Relaxed structures from a DFT study of gaseous WO2Me2; name: dimethyldioxotungsten

They can include metastable forms and fragments. An ion may have rearranged or come apart. Learned potentials proposed many of the starting structures.

The neutral form of W(O)2Me2 (2 C, 6 H, 2 O and 1 W atoms, singlet), relaxed in ωB97X-D3(BJ):
11
pbc="F F F"
W 0.24 0.613 0.467
O 1.457 0.513 1.647
O -0.399 2.186 0.405
C -1.308 -0.728 0.974
H -1.731 -0.515 1.958
H -0.913 -1.75 0.986
H -2.111 -0.658 0.233
C 1.081 0.152 -1.413
H 1.471 -0.871 -1.396
H 1.901 0.825 -1.673
H 0.311 0.233 -2.188

The cation of W(O)2Me2 (2 C, 6 H, 2 O and 1 W atoms, charge +1, doublet), relaxed in ωB97X-D3(BJ):
11
pbc="F F F"
W 0.169 0.487 0.395
O 1.323 0.432 1.607
O -0.476 2.032 0.436
C -1.368 -0.729 1.093
H -1.719 -0.415 2.079
H -0.981 -1.753 1.163
H -2.199 -0.664 0.381
C 1.256 0.161 -1.695
H 1.57 -0.879 -1.578
H 1.998 0.943 -1.514
H 0.426 0.386 -2.367

The anion of W(O)2Me2 (2 C, 6 H, 2 O and 1 W atoms, charge -1, doublet), relaxed in ωB97X-D3(BJ):
11
pbc="F F F"
W 0.355 0.875 0.678
O 1.626 0.592 1.844
O -0.391 2.447 0.516
C -1.151 -0.697 0.781
H -1.741 -0.702 1.706
H -0.671 -1.679 0.685
H -1.85 -0.596 -0.059
C 0.894 0.065 -1.272
H 1.224 -0.975 -1.159
H 1.691 0.614 -1.788
H 0.015 0.054 -1.93
